Relaxed structures from a DFT study of CH3C(CH2)CH3 adsorbed on Ru(0001)

They can include metastable forms and reference structures, such as a clean host or a free molecule. Learned potentials proposed many of the starting structures, and made any amorphous part.

A slab (C4H8Ru64), relaxed in rev-vdW-DF2 with the first 32 atoms held:
76
Lattice="10.8425 0 0 -5.4212 9.3898 0 0 0 22.5" pbc="T T F"
Ru 0 1.565 6
Ru 2.711 1.565 6
Ru 5.421 1.565 6
Ru 8.132 1.565 6
Ru -1.355 3.912 6
Ru 1.355 3.912 6
Ru 4.066 3.912 6
Ru 6.777 3.912 6
Ru -2.711 6.26 6
Ru 0 6.26 6
Ru 2.711 6.26 6
Ru 5.421 6.26 6
Ru -4.066 8.607 6
Ru -1.355 8.607 6
Ru 1.355 8.607 6
Ru 4.066 8.607 6
Ru 1.355 0.783 8.138
Ru 4.066 0.783 8.138
Ru 6.777 0.783 8.138
Ru 9.487 0.783 8.138
Ru 0 3.13 8.138
Ru 2.711 3.13 8.138
Ru 5.421 3.13 8.138
Ru 8.132 3.13 8.138
Ru -1.355 5.477 8.138
Ru 1.355 5.477 8.138
Ru 4.066 5.477 8.138
Ru 6.777 5.477 8.138
Ru -2.711 7.825 8.138
Ru 0 7.825 8.138
Ru 2.711 7.825 8.138
Ru 5.421 7.825 8.138
Ru -1.353 3.911 10.226
Ru 0.012 1.572 10.273
Ru 2.719 1.56 10.267
Ru 5.431 1.559 10.266
Ru 8.138 1.564 10.276
Ru 1.355 3.899 10.273
Ru 4.077 3.904 10.276
Ru 6.778 3.905 10.27
Ru -2.703 6.262 10.271
Ru 0.004 6.254 10.277
Ru 2.72 6.256 10.273
Ru 5.429 6.255 10.271
Ru -4.053 8.602 10.276
Ru -1.346 8.602 10.266
Ru 1.363 8.603 10.272
Ru 4.074 8.601 10.273
Ru 9.492 0.738 12.325
Ru 1.377 0.765 12.325
Ru 4.073 0.778 12.333
Ru 6.775 0.77 12.331
Ru 2.736 3.121 12.326
Ru 5.427 3.124 12.332
Ru 1.395 5.495 12.325
Ru 4.074 5.471 12.328
Ru 6.751 5.492 12.323
Ru -2.703 7.822 12.332
Ru 0.01 7.831 12.331
Ru 2.712 7.823 12.333
Ru 5.431 7.82 12.328
Ru 0.023 3.117 12.433
Ru 8.116 3.115 12.356
Ru -1.349 5.497 12.357
C -1.291 3.865 14.02
H 8.55 3.374 14.293
H -1.357 4.975 14.303
C -0.13 3.182 14.601
H 9.676 1.264 14.784
H 1.016 5.03 14.847
H 0.542 1.243 15.303
C -0.373 1.854 15.283
H 1.885 3.547 15.323
C 0.897 4.034 15.314
H -0.694 2.017 16.331
H 0.591 4.195 16.367

A slab (C4H8Ru64), relaxed in rev-vdW-DF2 with the first 32 atoms held:
76
Lattice="10.8425 0 0 -5.4212 9.3898 0 0 0 22.5" pbc="T T F"
Ru 0 1.565 6
Ru 2.711 1.565 6
Ru 5.421 1.565 6
Ru 8.132 1.565 6
Ru -1.355 3.912 6
Ru 1.355 3.912 6
Ru 4.066 3.912 6
Ru 6.777 3.912 6
Ru -2.711 6.26 6
Ru 0 6.26 6
Ru 2.711 6.26 6
Ru 5.421 6.26 6
Ru -4.066 8.607 6
Ru -1.355 8.607 6
Ru 1.355 8.607 6
Ru 4.066 8.607 6
Ru 1.355 0.783 8.138
Ru 4.066 0.783 8.138
Ru 6.777 0.783 8.138
Ru 9.487 0.783 8.138
Ru 0 3.13 8.138
Ru 2.711 3.13 8.138
Ru 5.421 3.13 8.138
Ru 8.132 3.13 8.138
Ru -1.355 5.477 8.138
Ru 1.355 5.477 8.138
Ru 4.066 5.477 8.138
Ru 6.777 5.477 8.138
Ru -2.711 7.825 8.138
Ru 0 7.825 8.138
Ru 2.711 7.825 8.138
Ru 5.421 7.825 8.138
Ru 0.007 1.559 10.274
Ru 2.719 1.561 10.258
Ru 5.427 1.561 10.256
Ru 8.139 1.56 10.273
Ru -1.348 3.905 10.273
Ru 1.355 3.913 10.273
Ru 4.073 3.915 10.265
Ru 6.79 3.912 10.274
Ru -2.708 6.258 10.278
Ru 0.012 6.257 10.279
Ru 2.719 6.254 10.268
Ru 5.428 6.254 10.266
Ru -4.053 8.607 10.264
Ru -1.35 8.608 10.264
Ru 1.358 8.608 10.265
Ru 4.074 8.602 10.266
Ru 1.322 0.764 12.329
Ru 6.813 0.766 12.326
Ru 9.489 0.778 12.331
Ru -0.01 3.129 12.33
Ru 8.149 3.128 12.331
Ru -1.351 5.475 12.334
Ru 1.36 5.478 12.332
Ru 4.07 5.517 12.33
Ru 6.778 5.479 12.331
Ru -2.708 7.804 12.326
Ru 0.004 7.806 12.325
Ru 2.715 7.822 12.328
Ru 5.422 7.822 12.328
Ru 4.07 0.779 12.426
Ru 2.705 3.147 12.351
Ru 5.437 3.147 12.35
C 4.059 2.257 14.069
H 3.136 2.865 14.343
H 4.982 2.858 14.35
C 4.052 0.89 14.594
H 1.872 0.806 14.772
H 6.228 0.797 14.811
C 2.783 0.411 15.264
C 5.307 0.404 15.285
H -2.705 8.702 15.263
H -0.051 8.694 15.279
H 5.313 0.736 16.342
H 2.758 0.751 16.319

A slab (C4H8Ru64), relaxed in rev-vdW-DF2 with the first 32 atoms held:
76
Lattice="10.8425 0 0 -5.4212 9.3898 0 0 0 22.5" pbc="T T F"
Ru 0 1.565 6
Ru 2.711 1.565 6
Ru 5.421 1.565 6
Ru 8.132 1.565 6
Ru -1.355 3.912 6
Ru 1.355 3.912 6
Ru 4.066 3.912 6
Ru 6.777 3.912 6
Ru -2.711 6.26 6
Ru 0 6.26 6
Ru 2.711 6.26 6
Ru 5.421 6.26 6
Ru -4.066 8.607 6
Ru -1.355 8.607 6
Ru 1.355 8.607 6
Ru 4.066 8.607 6
Ru 1.355 0.783 8.138
Ru 4.066 0.783 8.138
Ru 6.777 0.783 8.138
Ru 9.487 0.783 8.138
Ru 0 3.13 8.138
Ru 2.711 3.13 8.138
Ru 5.421 3.13 8.138
Ru 8.132 3.13 8.138
Ru -1.355 5.477 8.138
Ru 1.355 5.477 8.138
Ru 4.066 5.477 8.138
Ru 6.777 5.477 8.138
Ru -2.711 7.825 8.138
Ru 0 7.825 8.138
Ru 2.711 7.825 8.138
Ru 5.421 7.825 8.138
Ru 0.012 1.558 10.262
Ru 2.717 1.562 10.259
Ru 5.436 1.565 10.275
Ru 8.138 1.555 10.28
Ru -1.344 3.912 10.28
Ru 1.364 3.902 10.265
Ru 4.073 3.907 10.272
Ru 6.779 3.911 10.273
Ru -2.704 6.247 10.275
Ru 0.006 6.257 10.268
Ru 2.717 6.256 10.266
Ru 5.429 6.257 10.272
Ru -4.061 8.603 10.258
Ru -1.342 8.6 10.264
Ru 1.361 8.604 10.268
Ru 4.08 8.605 10.265
Ru 4.09 0.779 12.348
Ru 6.781 0.778 12.331
Ru 9.476 0.79 12.326
Ru -0.012 3.136 12.326
Ru 5.433 3.14 12.332
Ru 8.137 3.127 12.333
Ru 2.722 3.168 12.329
Ru -1.349 5.476 12.331
Ru 1.358 5.478 12.327
Ru 4.067 5.477 12.331
Ru 6.773 5.463 12.332
Ru -2.696 7.806 12.348
Ru 0.035 7.805 12.328
Ru 2.712 7.823 12.327
Ru 5.394 7.796 12.329
Ru 1.359 0.781 12.427
C 2.634 0.046 14.071
H 3.62 0.542 14.346
H -2.726 8.335 14.348
C 1.452 0.732 14.597
H 2.468 2.661 14.791
H 5.706 8.282 14.801
H 10.263 0.38 15.279
C 1.669 2.067 15.275
H 0.749 2.673 15.274
C -5.018 9.273 15.281
H 1.97 1.912 16.331
H -4.733 9.094 16.336
